Relaxed structures: CaPt2Zn

One point defect at a time was put into CaPt2Zn: Zn vacancy (site 1 of 2); H interstitial. The perfect cell has 36 atoms. Its lattice was held, and the atoms relaxed.

CaPt2Zn (C2/m), relaxed in r2SCAN:
{"group": "C2/m", "cell": {"a": 9.608, "b": 5.547, "c": 8.69, "beta": 111.63}, "sites": [["Ca", "2a", 0, 0, 0], ["Ca", "4i", 0.1391, 0, 0.4175], ["Pt", "4i", 0.0845, 0.5, 0.248], ["Pt", "8j", 0.1682, 0.2474, 0.752], ["Zn", "2d", 0, 0.5, 0.5], ["Zn", "4i", 0.1662, 0.5, 0.9986]]}

CaPt2Zn (started in C2/m), relaxed in PBEsol (doubtful: it relaxed to a cell whose proportions differ from the given one's by over 8%):
{"group": "R-3m", "cell": {"a": 5.502, "c": 24.203}, "sites": [["Ca", "3a", 0, 0, 0], ["Ca", "6c", 0, 0, 0.1391], ["Pt", "18h", 0.0036, 0.5018, 0.9172], ["Zn", "3b", 0, 0, 0.5], ["Zn", "6c", 0, 0, 0.3338]]}

A neutral Zn vacancy (site 1 of 2) in CaPt2Zn (C2/m), 36-atom cell, relaxed in r2SCAN:
{"group": "C2/m", "cell": {"a": 9.608, "b": 16.641, "c": 8.69, "beta": 111.63}, "sites": [["Ca", "2a", 0, 0, 0], ["Ca", "4g", 0, 0.3333, 0], ["Ca", "4i", 0.144, 0, 0.4175], ["Ca", "8j", 0.137, 0.3357, 0.4182], ["Pt", "4i", 0.0792, 0.5, 0.2453], ["Pt", "8j", 0.0852, 0.1665, 0.2489], ["Pt", "8j", 0.1668, 0.0821, 0.7479], ["Pt", "8j", 0.1689, 0.4176, 0.7587], ["Pt", "8j", 0.1689, 0.2511, 0.7515], ["Zn", "4h", 0, 0.1678, 0.5], ["Zn", "4i", 0.167, 0.5, 0.0042], ["Zn", "8j", 0.166, 0.1665, 0.9977]]}

A neutral Zn vacancy (site 1 of 2) in CaPt2Zn (C2/m), 36-atom cell, relaxed in PBEsol (doubtful: it relaxed to a cell whose proportions differ from the given one's by over 8%):
{"group": "C2/m", "cell": {"a": 9.53, "b": 16.507, "c": 8.671, "beta": 111.49}, "sites": [["Ca", "2a", 0, 0, 0], ["Ca", "4g", 0, 0.333, 0], ["Ca", "4i", 0.1435, 0, 0.4171], ["Ca", "8j", 0.137, 0.3355, 0.418], ["Pt", "4i", 0.0798, 0.5, 0.2468], ["Pt", "8j", 0.0853, 0.1665, 0.2493], ["Pt", "8j", 0.1669, 0.0821, 0.7478], ["Pt", "8j", 0.1682, 0.4176, 0.7568], ["Pt", "8j", 0.1687, 0.2511, 0.7512], ["Zn", "4h", 0, 0.1677, 0.5], ["Zn", "4i", 0.1664, 0.5, 0.0034], ["Zn", "8j", 0.1663, 0.1662, 0.9978]]}

A neutral H interstitial in CaPt2Zn (C2/m), 36-atom cell, relaxed in r2SCAN:
37
Lattice="2.7735 1.6013 8.078 -8.3206 -4.8039 0 8.3206 -4.8039 0" pbc="T T T"
Zn 0.006 -6.428 0.005
Zn 5.542 -6.364 0.014
Ca 2.77 -4.82 0.03
Zn 2.771 -1.616 0.001
Ca -0.002 -0.021 0.018
H -2.774 -3.322 1.718
Pt -1.39 -7.233 1.999
Pt 1.412 -7.187 2.009
Pt 4.089 -7.237 1.998
Pt -5.581 -4.806 2.005
Pt 0.034 -4.807 2.002
Pt 5.547 -4.778 2.02
Pt -1.318 -2.43 1.995
Pt 1.365 -2.381 2.008
Pt 4.161 -2.429 2
Ca -2.774 -4.888 3.396
Ca 2.768 -4.791 3.386
Ca 8.326 -4.784 3.383
Zn 0 -6.416 4.042
Zn 5.549 -6.395 4.031
Zn 2.773 -1.612 4.046
Ca -5.546 -3.213 4.71
Ca -0.003 -3.199 4.677
Ca 5.548 -3.229 4.726
Pt -1.394 -5.602 6.074
Pt 1.394 -5.599 6.077
Pt 4.139 -5.622 6.066
Pt -2.772 -3.229 6.057
Pt 2.769 -3.232 6.075
Pt 8.323 -3.229 6.067
Pt -1.37 -0.806 6.086
Pt 1.373 -0.801 6.091
Pt 4.18 -0.813 6.067
Ca 0.005 -3.279 7.984
Zn -2.8 -1.635 8.058
Zn 2.804 -1.629 8.061
Zn 8.319 -1.623 8.07

A neutral H interstitial in CaPt2Zn (C2/m), 36-atom cell, relaxed in PBEsol (doubtful: it relaxed to a cell whose proportions differ from the given one's by over 8%):
37
Lattice="2.7511 1.5884 8.0678 -8.2534 -4.7651 0 8.2534 -4.7651 0" pbc="T T T"
Zn 0.006 -6.375 0.008
Zn 5.497 -6.318 0.016
Ca 2.746 -4.779 0.027
Zn 2.748 -1.602 0.005
Ca 0 -0.018 0.016
H -2.752 -3.315 1.693
Pt -1.38 -7.173 2.002
Pt 4.06 -7.172 2.004
Pt 1.4 -7.13 2.012
Pt -5.53 -4.764 2.008
Pt 0.029 -4.765 2.004
Pt 5.503 -4.739 2.023
Pt -1.311 -2.404 2
Pt 1.354 -2.363 2.011
Pt 4.13 -2.408 2.002
Ca -2.752 -4.845 3.391
Ca 2.745 -4.751 3.38
Ca 8.26 -4.745 3.377
Zn -0.001 -6.363 4.038
Zn 5.504 -6.347 4.028
Zn 2.751 -1.598 4.041
Ca -5.501 -3.186 4.707
Ca -0.003 -3.174 4.671
Ca 5.503 -3.202 4.72
Pt -2.75 -3.204 6.049
Pt -1.385 -5.558 6.065
Pt 1.385 -5.556 6.067
Pt 4.106 -5.575 6.056
Pt 2.747 -3.207 6.064
Pt 8.255 -3.205 6.056
Pt -1.359 -0.8 6.073
Pt 1.361 -0.795 6.078
Pt 4.145 -0.805 6.058
Ca 0.005 -3.261 7.959
Zn -2.773 -1.618 8.049
Zn 2.777 -1.614 8.052
Zn 8.253 -1.613 8.06
